Relaxed structures from a DFT study of these cases:
- (cyclopentadienyl)trimethoxohafnium adsorbed on a full inhibitor layer of acetic acid (bound by AcOH → C2H3O2* + ½ H2; 7.6 per nm²) on bare Ru(0001)
- the reaction HfCp(OMe)3 → Hf(C5H5)(OMe)2* + OMe* (HfCp(OMe)3 = (cyclopentadienyl)trimethoxohafnium) at a full inhibitor layer of acetic acid (bound by AcOH → C2H3O2* + ½ H2; 7.6 per nm²) on bare Ru(0001)
- the reaction [C2H3O2]* + HfCp(OMe)3 → OMe* + [C2H3O2]Hf(C5H5)(OMe)2* (HfCp(OMe)3 = (cyclopentadienyl)trimethoxohafnium) at a full inhibitor layer of acetic acid (bound by AcOH → C2H3O2* + ½ H2; 7.6 per nm²) on bare Ru(0001)
- (cyclopentadienyl)trimethoxohafnium adsorbed on a full inhibitor layer of acetic acid (bound by AcOH → C2H3O2* + ½ H2; 7.6 per nm²), less one molecule per cell, on bare Ru(0001)
- the reaction [C2H3O2]* + HfCp(OMe)3 → OMe* + [C2H3O2]Hf(C5H5)(OMe)2* (HfCp(OMe)3 = (cyclopentadienyl)trimethoxohafnium) at a full inhibitor layer of acetic acid (bound by AcOH → C2H3O2* + ½ H2; 7.6 per nm²), less one molecule per cell, on bare Ru(0001)
- the reaction HfCp(OMe)3 → C8H13HfO3* + H* (by C-H scission; HfCp(OMe)3 = (cyclopentadienyl)trimethoxohafnium) at a full inhibitor layer of acetic acid (bound by AcOH → C2H3O2* + ½ H2; 7.6 per nm²), less one molecule per cell, on bare Ru(0001)
- the reaction HfCp(OMe)3 → Hf(C5H5)(OMe)2* + OMe* (HfCp(OMe)3 = (cyclopentadienyl)trimethoxohafnium) at a full inhibitor layer of acetic acid (bound by AcOH → C2H3O2* + ½ H2; 7.6 per nm²), less one molecule per cell, on bare Ru(0001)

They can include metastable forms and reference structures, such as a clean host or a free molecule. Learned potentials proposed many of the starting structures, and made any amorphous part.

A molecule (C8H14HfO3), relaxed in r2SCAN+rVV10:
26
C8H14HfO3
Hf 0.263 -0.207 0.145
C -0.796 2.024 -0.353
C -0.643 1.365 -1.599
C -1.492 0.236 -1.603
C -2.162 0.187 -0.356
C -1.736 1.299 0.411
H -0.268 2.91 -0.037
H 0.02 1.664 -2.397
H -1.59 -0.481 -2.403
H -2.867 -0.569 -0.043
H -2.052 1.533 1.416
C 2.852 1.667 -0.382
O 1.984 0.65 -0.002
H 3.355 2.092 0.493
H 2.32 2.478 -0.896
H 3.621 1.283 -1.061
C -0.485 -0.655 3.294
O 0.059 -0.605 2.017
H 0.166 -0.144 4.012
H -1.472 -0.176 3.328
H -0.601 -1.694 3.623
C 0.298 -3.005 -1.549
O 0.485 -1.92 -0.702
H 0.13 -3.92 -0.971
H 1.18 -3.158 -2.181
H -0.569 -2.854 -2.205

A slab (C32H50HfO27Ru100), relaxed in r2SCAN+rVV10 with the first 50 atoms held:
210
Lattice="13.485 0 0 -6.7425 11.6784 0 0 0 30" pbc="T T F"
Ru 0 1.557 6
Ru 2.697 1.557 6
Ru 5.394 1.557 6
Ru 8.091 1.557 6
Ru 10.788 1.557 6
Ru -1.349 3.893 6
Ru 1.348 3.893 6
Ru 4.045 3.893 6
Ru 6.742 3.893 6
Ru 9.439 3.893 6
Ru -2.697 6.229 6
Ru 0 6.229 6
Ru 2.697 6.229 6
Ru 5.394 6.229 6
Ru 8.091 6.229 6
Ru -4.046 8.564 6
Ru -1.349 8.564 6
Ru 1.348 8.564 6
Ru 4.045 8.564 6
Ru 6.742 8.564 6
Ru -5.394 10.9 6
Ru -2.697 10.9 6
Ru 0 10.9 6
Ru 2.697 10.9 6
Ru 5.394 10.9 6
Ru 1.348 0.779 8.126
Ru 4.045 0.779 8.126
Ru 6.742 0.779 8.126
Ru 9.439 0.779 8.126
Ru 12.136 0.779 8.126
Ru 0 3.114 8.126
Ru 2.697 3.114 8.126
Ru 5.394 3.114 8.126
Ru 8.091 3.114 8.126
Ru 10.788 3.114 8.126
Ru -1.349 5.45 8.126
Ru 1.348 5.45 8.126
Ru 4.045 5.45 8.126
Ru 6.742 5.45 8.126
Ru 9.439 5.45 8.126
Ru -2.697 7.786 8.126
Ru 0 7.786 8.126
Ru 2.697 7.786 8.126
Ru 5.394 7.786 8.126
Ru 8.091 7.786 8.126
Ru -4.046 10.121 8.126
Ru -1.349 10.121 8.126
Ru 1.348 10.121 8.126
Ru 4.045 10.121 8.126
Ru 6.742 10.121 8.126
Ru 0.003 1.561 10.248
Ru 4.05 3.888 10.249
Ru 2.688 6.224 10.243
Ru 5.388 6.222 10.247
Ru 4.044 8.569 10.242
Ru 2.701 1.553 10.254
Ru 5.4 1.555 10.258
Ru 8.089 1.556 10.254
Ru 10.793 1.561 10.26
Ru -1.348 3.892 10.256
Ru 1.351 3.896 10.253
Ru 6.747 3.895 10.261
Ru 9.442 3.887 10.266
Ru -2.705 6.23 10.251
Ru -0.003 6.231 10.252
Ru 8.091 6.221 10.253
Ru -4.044 8.558 10.253
Ru -1.35 8.566 10.257
Ru 1.35 8.565 10.251
Ru 6.748 8.567 10.251
Ru -5.404 10.894 10.259
Ru -2.695 10.898 10.258
Ru -0.005 10.898 10.259
Ru 2.697 10.904 10.255
Ru 5.4 10.908 10.252
Ru 5.393 7.782 12.234
Ru 1.353 0.75 12.283
Ru 4.074 0.792 12.294
Ru 6.775 0.751 12.298
Ru 9.483 0.796 12.299
Ru 12.141 0.779 12.293
Ru 0.038 3.114 12.293
Ru 2.679 3.118 12.289
Ru 5.395 3.089 12.297
Ru 8.098 3.121 12.3
Ru 10.823 3.14 12.309
Ru -1.37 5.447 12.283
Ru 4.039 5.445 12.273
Ru 9.4 5.44 12.307
Ru 1.335 5.481 12.295
Ru 6.684 5.472 12.306
Ru -2.692 7.796 12.298
Ru 0.023 7.774 12.287
Ru 2.734 7.801 12.279
Ru 8.083 7.785 12.281
Ru -4.064 10.144 12.296
Ru -1.367 10.094 12.307
Ru 1.338 10.134 12.292
Ru 4.046 10.104 12.277
Ru 6.726 10.073 12.308
O 1.4 0.578 14.335
O 12.003 0.754 14.345
O -1.45 5.336 14.337
O 4.111 5.453 14.324
O 0.185 7.645 14.343
O 7.958 7.845 14.33
O -2.629 7.955 14.35
O 4.025 9.921 14.346
O 6.951 0.565 14.354
O 9.757 0.845 14.362
O 4.221 0.937 14.361
O 5.335 2.884 14.364
O 0.261 3.099 14.354
O 2.502 3.14 14.358
O 8.129 3.3 14.352
O 11.013 3.342 14.4
O 9.141 5.309 14.369
O 6.344 5.6 14.418
O 1.3 5.702 14.366
O 3.015 7.926 14.359
O 6.659 9.676 14.4
O -1.482 9.888 14.37
O 1.282 10.276 14.365
O -4.164 10.356 14.376
C 10.887 0.815 14.925
C 4.832 1.878 14.934
C 1.381 3.1 14.931
C -1.928 4.342 14.943
C 8.556 4.338 14.926
C 5.202 5.479 14.946
C 0.801 6.714 14.925
C 7.291 8.72 14.938
C -2.074 8.924 14.934
C 3.574 8.903 14.928
C -4.744 11.327 14.936
C 0.769 11.275 14.935
C 10.895 0.84 16.426
C 4.976 1.794 16.428
C 1.371 3.091 16.433
C -1.846 4.405 16.441
C 8.37 4.393 16.416
C 5.101 5.344 16.441
C 0.938 6.839 16.416
C 7.223 8.558 16.432
C 3.757 8.824 16.419
C -2.099 8.921 16.435
C 0.793 11.315 16.434
C -4.762 11.388 16.432
H 6.547 7.73 16.648
H 5.979 2.115 16.706
H 7.388 3.999 16.663
H 5.265 4.297 16.685
H -0.807 4.55 16.724
H 3.922 7.793 16.723
H 1.039 7.891 16.677
H 4.593 9.449 16.722
H 2.655 0.496 16.767
H 7.758 0.647 16.773
H 4.803 0.775 16.768
H 11.88 1.125 16.79
H 10.131 1.528 16.786
H 0.488 2.569 16.798
H 2.27 2.623 16.822
H 1.347 4.125 16.781
H -2.414 5.274 16.781
H 8.475 5.416 16.771
H 4.099 5.614 16.77
H 1.805 6.281 16.765
H -2.853 8.226 16.801
H 8.207 8.289 16.813
H -1.118 8.607 16.797
H -2.296 9.922 16.817
H 1.526 10.617 16.829
H -0.195 11.033 16.798
H 3.908 11.521 16.796
H -5.767 11.645 16.765
H 4.254 2.455 16.91
H 11.263 3.499 16.906
H 9.114 3.759 16.897
H 0.038 6.455 16.898
H 2.853 9.175 16.916
H 6.861 9.455 16.926
H -4.446 10.449 16.875
H 5.859 5.928 16.959
H -3.625 6.628 18.493
H 5.863 11.204 18.723
H 8.122 6.715 18.832
H -0.019 1.067 18.897
H 5.669 0.576 19.097
H -0.657 10.531 19.138
C 9.113 7.001 19.203
O -4.276 8.382 19.332
C 13.312 0.081 19.351
O -2.644 10.975 19.429
O -5.711 11.076 19.458
C -1.297 11.3 19.587
H 9.278 6.497 20.164
Hf -4.212 10.113 20.174
H 12.848 0.227 20.336
H -1.025 11.391 20.647
H -4.206 7.748 22.283
C -4.183 8.826 22.339
H -2.003 9.281 22.29
C -3.023 9.633 22.342
H 3.961 0.17 22.4
H 7.14 9.366 22.377
C -5.311 9.678 22.385
C -4.845 11.016 22.432
C -3.434 10.988 22.404
H 1.28 0.223 22.452

A slab (C32H50HfO27Ru100), relaxed in r2SCAN+rVV10 with the first 50 atoms held:
210
Lattice="13.485 0 0 -6.7425 11.6784 0 0 0 30" pbc="T T F"
Ru 0 1.557 6
Ru 2.697 1.557 6
Ru 5.394 1.557 6
Ru 8.091 1.557 6
Ru 10.788 1.557 6
Ru -1.349 3.893 6
Ru 1.348 3.893 6
Ru 4.045 3.893 6
Ru 6.742 3.893 6
Ru 9.439 3.893 6
Ru -2.697 6.229 6
Ru 0 6.229 6
Ru 2.697 6.229 6
Ru 5.394 6.229 6
Ru 8.091 6.229 6
Ru -4.046 8.564 6
Ru -1.349 8.564 6
Ru 1.348 8.564 6
Ru 4.045 8.564 6
Ru 6.742 8.564 6
Ru -5.394 10.9 6
Ru -2.697 10.9 6
Ru 0 10.9 6
Ru 2.697 10.9 6
Ru 5.394 10.9 6
Ru 1.348 0.779 8.126
Ru 4.045 0.779 8.126
Ru 6.742 0.779 8.126
Ru 9.439 0.779 8.126
Ru 12.136 0.779 8.126
Ru 0 3.114 8.126
Ru 2.697 3.114 8.126
Ru 5.394 3.114 8.126
Ru 8.091 3.114 8.126
Ru 10.788 3.114 8.126
Ru -1.349 5.45 8.126
Ru 1.348 5.45 8.126
Ru 4.045 5.45 8.126
Ru 6.742 5.45 8.126
Ru 9.439 5.45 8.126
Ru -2.697 7.786 8.126
Ru 0 7.786 8.126
Ru 2.697 7.786 8.126
Ru 5.394 7.786 8.126
Ru 8.091 7.786 8.126
Ru -4.046 10.121 8.126
Ru -1.349 10.121 8.126
Ru 1.348 10.121 8.126
Ru 4.045 10.121 8.126
Ru 6.742 10.121 8.126
Ru 0.003 1.565 10.244
Ru 2.692 6.226 10.249
Ru -4.04 8.556 10.246
Ru -5.394 10.901 10.247
Ru 5.392 10.905 10.241
Ru 2.699 1.557 10.254
Ru 5.397 1.554 10.257
Ru 8.089 1.554 10.254
Ru 10.791 1.561 10.257
Ru -1.348 3.892 10.256
Ru 1.351 3.898 10.255
Ru 4.051 3.891 10.252
Ru 6.743 3.89 10.26
Ru 9.439 3.888 10.264
Ru -2.706 6.227 10.251
Ru -0.002 6.23 10.252
Ru 5.389 6.234 10.261
Ru 8.088 6.222 10.259
Ru -1.348 8.564 10.256
Ru 1.352 8.565 10.251
Ru 4.051 8.563 10.253
Ru 6.745 8.559 10.251
Ru -2.698 10.895 10.256
Ru -0.007 10.897 10.257
Ru 2.697 10.902 10.255
Ru 6.73 10.127 12.244
Ru 6.768 0.749 12.296
Ru 1.348 0.75 12.282
Ru 4.059 0.78 12.289
Ru 9.482 0.793 12.301
Ru 12.138 0.777 12.283
Ru 0.036 3.114 12.292
Ru 2.679 3.124 12.292
Ru 5.388 3.075 12.299
Ru 8.098 3.111 12.294
Ru 10.82 3.139 12.306
Ru -1.37 5.445 12.281
Ru 4.042 5.45 12.281
Ru 6.687 5.441 12.311
Ru 9.397 5.434 12.313
Ru 1.337 5.482 12.298
Ru -2.692 7.791 12.293
Ru 0.025 7.773 12.289
Ru 2.732 7.808 12.288
Ru 5.442 7.809 12.299
Ru 8.092 7.783 12.281
Ru -4.084 10.131 12.285
Ru -1.375 10.093 12.307
Ru 1.33 10.136 12.291
Ru 4.048 10.108 12.286
O 1.333 0.531 14.349
O 12.007 0.739 14.338
O 8.155 3.243 14.337
O -1.453 5.332 14.335
O 4.129 5.459 14.326
O 0.163 7.64 14.344
O 8.004 7.836 14.341
O -2.632 7.937 14.336
O 6.931 0.575 14.356
O 4.171 0.891 14.354
O 9.761 0.854 14.368
O 5.303 2.828 14.365
O 0.254 3.09 14.354
O 2.494 3.126 14.364
O 11.022 3.333 14.395
O 9.132 5.27 14.388
O 6.367 5.386 14.413
O 1.294 5.704 14.367
O 2.932 7.985 14.354
O 5.775 8.021 14.392
O -1.53 9.895 14.375
O 3.996 9.956 14.358
O -4.305 10.264 14.362
O 1.254 10.283 14.36
C 10.893 0.821 14.924
C 4.791 1.825 14.93
C 1.372 3.082 14.934
C -1.926 4.336 14.939
C 8.568 4.277 14.928
C 5.22 5.382 14.943
C 0.784 6.711 14.926
C 6.915 7.988 14.943
C -2.122 8.925 14.929
C 3.503 8.947 14.931
C -4.847 11.246 14.938
C 0.759 11.29 14.933
C 10.928 0.865 16.424
C 4.93 1.722 16.422
C 1.366 3.038 16.435
C 8.39 4.278 16.419
C -1.845 4.4 16.437
C 5.1 5.274 16.438
C 0.905 6.824 16.42
C 6.981 8.209 16.428
C -2.223 8.922 16.426
C 3.609 8.875 16.428
C -4.849 11.27 16.437
C 0.843 11.327 16.431
H 7.404 3.882 16.649
H 6.827 9.273 16.622
H 4.915 0.677 16.722
H 5.859 2.193 16.738
H 4.85 4.241 16.673
H -0.804 4.538 16.719
H 3.741 7.842 16.735
H 0.941 7.875 16.698
H -3.194 8.526 16.717
H 1.839 11.026 16.743
H 0.953 0.002 16.802
H 2.703 0.237 16.779
H 7.374 0.645 16.806
H 11.879 1.277 16.757
H 10.091 1.448 16.805
H 2.168 2.4 16.794
H 0.412 2.664 16.801
H 1.535 4.048 16.814
H -2.406 5.274 16.774
H 8.507 5.283 16.822
H 4.273 5.894 16.78
H 1.8 6.308 16.764
H 7.959 7.927 16.81
H -1.452 8.263 16.832
H 4.445 9.476 16.777
H -2.095 9.922 16.836
H -4.679 10.278 16.844
H 0.122 10.615 16.839
H 4.098 11.525 16.806
H 4.099 2.234 16.911
H 11.256 3.5 16.906
H 9.127 3.615 16.871
H 6.021 5.54 16.947
H 0.028 6.376 16.89
H 6.191 7.669 16.944
H 2.687 9.242 16.879
H -3.525 6.718 18.19
H 5.75 10.906 18.638
H -0.256 0.814 18.93
H 8.363 6.558 18.944
H -0.813 11.328 18.979
C 9.368 6.975 19.075
O -4.169 8.355 19.236
H 5.048 1.15 19.314
C 6.377 11.478 19.332
O -2.806 11.103 19.416
O -5.868 10.874 19.481
C 5.144 0.096 19.599
H -3.654 6.487 19.943
Hf -4.263 10.054 20.141
H 5.848 11.545 20.291
H 5.474 0.054 20.645
H -3.727 7.669 22.147
H -1.89 9.624 22.2
C -3.926 8.725 22.25
H 7.332 8.8 22.325
C -5.207 9.321 22.339
C -2.96 9.754 22.276
H 3.558 0.29 22.416
C -5.028 10.723 22.437
C -3.643 10.991 22.393
H -5.815 11.459 22.499

A slab (C32H50HfO27Ru100), relaxed in r2SCAN+rVV10 with the first 50 atoms held:
210
Lattice="13.485 0 0 -6.7425 11.6784 0 0 0 30" pbc="T T F"
Ru 0 1.557 6
Ru 2.697 1.557 6
Ru 5.394 1.557 6
Ru 8.091 1.557 6
Ru 10.788 1.557 6
Ru -1.349 3.893 6
Ru 1.348 3.893 6
Ru 4.045 3.893 6
Ru 6.742 3.893 6
Ru 9.439 3.893 6
Ru -2.697 6.229 6
Ru 0 6.229 6
Ru 2.697 6.229 6
Ru 5.394 6.229 6
Ru 8.091 6.229 6
Ru -4.046 8.564 6
Ru -1.349 8.564 6
Ru 1.348 8.564 6
Ru 4.045 8.564 6
Ru 6.742 8.564 6
Ru -5.394 10.9 6
Ru -2.697 10.9 6
Ru 0 10.9 6
Ru 2.697 10.9 6
Ru 5.394 10.9 6
Ru 1.348 0.779 8.126
Ru 4.045 0.779 8.126
Ru 6.742 0.779 8.126
Ru 9.439 0.779 8.126
Ru 12.136 0.779 8.126
Ru 0 3.114 8.126
Ru 2.697 3.114 8.126
Ru 5.394 3.114 8.126
Ru 8.091 3.114 8.126
Ru 10.788 3.114 8.126
Ru -1.349 5.45 8.126
Ru 1.348 5.45 8.126
Ru 4.045 5.45 8.126
Ru 6.742 5.45 8.126
Ru 9.439 5.45 8.126
Ru -2.697 7.786 8.126
Ru 0 7.786 8.126
Ru 2.697 7.786 8.126
Ru 5.394 7.786 8.126
Ru 8.091 7.786 8.126
Ru -4.046 10.121 8.126
Ru -1.349 10.121 8.126
Ru 1.348 10.121 8.126
Ru 4.045 10.121 8.126
Ru 6.742 10.121 8.126
Ru 4.049 3.89 10.243
Ru -2.706 6.225 10.248
Ru -0.003 6.23 10.25
Ru 2.689 6.228 10.24
Ru -4.041 8.556 10.243
Ru 1.351 8.566 10.25
Ru 5.393 10.906 10.249
Ru 0.005 1.561 10.254
Ru 2.697 1.553 10.26
Ru 5.397 1.553 10.252
Ru 8.088 1.556 10.251
Ru 10.794 1.561 10.258
Ru -1.346 3.89 10.256
Ru 1.35 3.894 10.253
Ru 6.746 3.894 10.257
Ru 9.439 3.888 10.263
Ru 5.392 6.238 10.261
Ru 8.086 6.224 10.26
Ru -1.347 8.565 10.256
Ru 4.053 8.564 10.256
Ru 6.743 8.564 10.255
Ru -5.398 10.902 10.254
Ru -2.698 10.896 10.258
Ru -0.008 10.896 10.256
Ru 2.699 10.9 10.256
Ru 1.355 0.742 12.309
Ru 6.768 0.749 12.292
Ru 4.07 0.785 12.295
Ru 9.476 0.793 12.291
Ru 12.133 0.78 12.297
Ru 0.038 3.109 12.297
Ru 2.682 3.125 12.289
Ru 5.39 3.082 12.281
Ru 8.096 3.115 12.293
Ru 10.819 3.144 12.304
Ru -1.368 5.443 12.279
Ru 6.682 5.442 12.318
Ru 9.394 5.438 12.31
Ru 1.336 5.479 12.289
Ru 4.039 5.452 12.261
Ru -2.692 7.787 12.284
Ru 0.027 7.771 12.289
Ru 2.73 7.804 12.281
Ru 5.445 7.813 12.313
Ru 8.089 7.79 12.28
Ru -4.079 10.127 12.281
Ru -1.373 10.089 12.314
Ru 1.328 10.136 12.29
Ru 4.044 10.105 12.297
Ru 6.73 10.13 12.257
O 6.935 0.582 14.348
O 9.706 0.873 14.345
O 5.329 2.874 14.33
O 8.157 3.251 14.341
O -1.447 5.341 14.333
O 4.088 5.455 14.284
O 0.17 7.623 14.349
O 8.009 7.829 14.331
O -2.625 7.906 14.318
O 2.908 7.957 14.337
O -4.216 10.252 14.347
O 1.464 0.536 14.406
O 11.947 0.807 14.353
O 4.239 0.922 14.368
O 0.268 3.076 14.362
O 2.51 3.139 14.359
O 11.009 3.355 14.395
O 9.123 5.284 14.386
O 6.319 5.357 14.443
O 1.29 5.681 14.352
O 5.778 7.977 14.429
O -1.512 9.859 14.395
O 3.943 9.938 14.375
O 1.241 10.284 14.359
C 10.827 0.897 14.925
C 4.851 1.873 14.925
C 1.391 3.085 14.934
C 8.588 4.277 14.931
C -1.942 4.358 14.942
C 5.157 5.337 14.935
C 0.777 6.68 14.923
C -2.086 8.869 14.928
C 3.431 8.932 14.938
C 0.766 11.302 14.93
C 6.921 7.847 14.959
C -4.622 11.284 14.951
H 5.411 10.481 15.813
H 7.103 10.085 15.975
H 13.307 0.07 16.212
C 10.801 1.038 16.421
C 5.05 1.832 16.414
C 1.385 3.064 16.436
C 8.456 4.258 16.427
C -1.877 4.431 16.441
C 4.921 5.216 16.418
C 0.879 6.742 16.421
C 7.031 7.687 16.449
C -2.144 8.774 16.425
C 3.417 8.861 16.439
C 6.307 10.706 16.381
C -4.289 11.356 16.413
C 0.887 11.367 16.425
H -3.212 11.47 16.487
H 4.056 4.571 16.563
H 5.198 0.808 16.746
H 9.914 1.598 16.709
H 5.919 2.433 16.671
H 7.401 4.163 16.664
H -0.839 4.307 16.741
H 1.836 6.333 16.74
H 7.188 6.628 16.651
H 3.618 7.837 16.745
H -1.538 7.924 16.737
H -3.174 8.576 16.722
H 1.881 11.046 16.719
H 7.455 0.7 16.778
H 11.705 1.531 16.77
H 0.542 2.479 16.802
H 2.314 2.651 16.818
H 8.95 3.373 16.824
H 1.296 4.09 16.798
H -2.217 5.417 16.759
H 4.676 6.203 16.808
H 0.772 7.769 16.761
H 7.904 8.228 16.814
H 2.412 9.104 16.78
H 10.756 0.056 16.893
H 1.957 0.507 16.908
H 4.178 2.236 16.927
H 11.017 3.657 16.915
H 8.869 5.155 16.88
H 0.077 6.149 16.86
H 4.132 9.532 16.905
H -1.785 9.681 16.907
H -4.548 10.425 16.914
H 0.16 10.687 16.874
H 5.773 4.834 16.969
H 6.141 8.037 16.965
O 6.124 10.441 17.752
H -4.32 7.53 18.865
O -4.958 9.425 19.342
H 0.545 2.673 19.383
H -3.074 8.632 19.479
Hf 6.966 10.552 19.481
O 0.933 0.662 19.55
C -4.124 8.338 19.582
H 2.206 2.243 19.833
H 4.753 8.34 19.805
H 3.871 10.869 19.874
C 1.153 1.971 19.967
C 5.135 9.125 20.442
C 4.667 10.462 20.48
H -4.27 7.939 20.593
H 0.9 2.098 21.026
C 6.211 9.014 21.353
C 5.457 11.174 21.411
H 6.792 8.124 21.542
H 12.104 0.543 21.653
C 6.412 10.279 21.952
H 7.174 10.526 22.677

A slab (C30H47HfO25Ru100), relaxed in r2SCAN+rVV10 with the first 50 atoms held:
203
Lattice="13.485 0 0 -6.7425 11.6784 0 0 0 30" pbc="T T F"
Ru 0 1.557 6
Ru 2.697 1.557 6
Ru 5.394 1.557 6
Ru 8.091 1.557 6
Ru 10.788 1.557 6
Ru -1.349 3.893 6
Ru 1.348 3.893 6
Ru 4.045 3.893 6
Ru 6.742 3.893 6
Ru 9.439 3.893 6
Ru -2.697 6.229 6
Ru 0 6.229 6
Ru 2.697 6.229 6
Ru 5.394 6.229 6
Ru 8.091 6.229 6
Ru -4.046 8.564 6
Ru -1.349 8.564 6
Ru 1.348 8.564 6
Ru 4.045 8.564 6
Ru 6.742 8.564 6
Ru -5.394 10.9 6
Ru -2.697 10.9 6
Ru 0 10.9 6
Ru 2.697 10.9 6
Ru 5.394 10.9 6
Ru 1.348 0.779 8.126
Ru 4.045 0.779 8.126
Ru 6.742 0.779 8.126
Ru 9.439 0.779 8.126
Ru 12.136 0.779 8.126
Ru 0 3.114 8.126
Ru 2.697 3.114 8.126
Ru 5.394 3.114 8.126
Ru 8.091 3.114 8.126
Ru 10.788 3.114 8.126
Ru -1.349 5.45 8.126
Ru 1.348 5.45 8.126
Ru 4.045 5.45 8.126
Ru 6.742 5.45 8.126
Ru 9.439 5.45 8.126
Ru -2.697 7.786 8.126
Ru 0 7.786 8.126
Ru 2.697 7.786 8.126
Ru 5.394 7.786 8.126
Ru 8.091 7.786 8.126
Ru -4.046 10.121 8.126
Ru -1.349 10.121 8.126
Ru 1.348 10.121 8.126
Ru 4.045 10.121 8.126
Ru 6.742 10.121 8.126
Ru 0.003 1.562 10.249
Ru 2.689 6.226 10.247
Ru 5.389 6.227 10.247
Ru -4.046 8.557 10.249
Ru 4.048 8.565 10.243
Ru 6.746 8.563 10.246
Ru -5.396 10.898 10.246
Ru 5.397 10.907 10.242
Ru 2.702 1.553 10.257
Ru 5.399 1.552 10.259
Ru 8.09 1.556 10.259
Ru 10.791 1.561 10.262
Ru -1.349 3.893 10.258
Ru 1.351 3.897 10.255
Ru 4.052 3.89 10.25
Ru 6.748 3.895 10.261
Ru 9.439 3.89 10.269
Ru -2.705 6.228 10.251
Ru -0.004 6.23 10.254
Ru 8.087 6.227 10.256
Ru -1.351 8.565 10.259
Ru 1.351 8.567 10.254
Ru -2.699 10.894 10.259
Ru -0.003 10.898 10.261
Ru 2.699 10.902 10.259
Ru 5.428 7.802 12.247
Ru 1.349 0.741 12.288
Ru 6.774 0.748 12.304
Ru 4.067 0.782 12.302
Ru 9.485 0.79 12.307
Ru 12.141 0.775 12.292
Ru 0.036 3.111 12.295
Ru 2.679 3.12 12.289
Ru 5.394 3.08 12.296
Ru 8.1 3.123 12.308
Ru 10.819 3.142 12.312
Ru -1.373 5.447 12.283
Ru 4.042 5.45 12.276
Ru 1.336 5.481 12.299
Ru 6.684 5.482 12.317
Ru 9.391 5.454 12.312
Ru -2.706 7.792 12.296
Ru 0.024 7.774 12.292
Ru 2.74 7.806 12.288
Ru 8.064 7.796 12.273
Ru -4.094 10.12 12.298
Ru -1.373 10.092 12.308
Ru 1.342 10.134 12.298
Ru 4.075 10.092 12.29
Ru 6.731 10.089 12.254
O -1.456 5.339 14.336
O 4.117 5.454 14.325
O 0.174 7.64 14.349
O 1.34 0.51 14.358
O 6.935 0.553 14.36
O 12.007 0.739 14.352
O 9.762 0.824 14.37
O 4.188 0.919 14.378
O 5.313 2.863 14.355
O 0.257 3.081 14.358
O 2.496 3.122 14.355
O 8.15 3.311 14.36
O 11.008 3.345 14.403
O 9.115 5.346 14.391
O 6.353 5.506 14.411
O 1.297 5.7 14.367
O 3 7.948 14.368
O -2.672 7.951 14.354
O -1.52 9.883 14.371
O 4.155 9.865 14.37
O -4.29 10.248 14.379
O 1.287 10.274 14.372
C 10.891 0.795 14.936
C 4.783 1.879 14.938
C 1.379 3.061 14.932
C -1.921 4.339 14.943
C 8.545 4.356 14.941
C 5.209 5.434 14.948
C 0.793 6.709 14.93
C -2.128 8.931 14.933
C 0.746 11.26 14.942
C 3.613 8.883 14.95
C -4.868 11.213 14.951
H 6.148 7.784 15.129
H 7.905 8.02 15.079
H 6.803 9.418 15.257
C 6.972 8.373 15.541
C 10.895 0.812 16.437
C 4.888 1.868 16.437
C 1.389 2.979 16.431
C -1.784 4.382 16.438
C 8.339 4.421 16.428
C 5.122 5.384 16.446
C 0.927 6.822 16.422
C 3.752 8.808 16.444
C -2.203 8.952 16.432
C -4.977 11.181 16.447
C 0.732 11.288 16.442
H 5.931 2.021 16.712
H 7.641 3.645 16.734
H -0.725 4.434 16.677
H 4.079 5.298 16.746
H 7.959 5.408 16.689
H 1.03 7.87 16.696
H -5.982 11.483 16.744
H 7.882 0.56 16.788
H 4.534 0.925 16.846
H 11.889 1.05 16.812
H 10.164 1.538 16.793
H 2.24 2.392 16.764
H 0.465 2.534 16.794
H 4.306 2.694 16.845
H 1.492 3.988 16.838
H 5.684 4.531 16.818
H -2.254 5.293 16.812
H 1.793 6.259 16.767
H 3.793 7.774 16.775
H -3.078 8.395 16.759
H -1.305 8.481 16.837
H 4.645 9.338 16.768
H -2.251 9.98 16.79
H -4.763 10.186 16.827
H -0.301 11.214 16.781
H 3.86 11.507 16.806
H 2.474 0.215 16.874
H 11.27 3.505 16.911
H 9.283 4.266 16.947
H 5.564 6.285 16.876
H 0.027 6.43 16.898
O 7.023 8.239 16.932
H 2.884 9.276 16.912
H 1.303 10.463 16.856
H 9.494 6.735 17.898
Hf 6.957 8.318 18.843
C 9.099 7.01 18.864
H 0.378 0.536 19.047
H 3.612 6.364 19.008
H -3.457 9 19.239
H 7.745 5.306 19.338
O 5.218 7.61 19.279
O 6.81 10.198 19.255
C 8.165 6.262 19.617
C -4.118 8.209 19.564
C 4.27 6.739 19.801
C -6.204 11.403 19.766
H -5.128 11.355 19.983
H 4.743 5.873 20.284
H 3.646 7.247 20.545
H -6.729 11.664 20.692
C 7.874 6.99 20.8
C 8.615 8.19 20.767
H -4.896 8.973 21.509
H 7.182 6.692 21.573
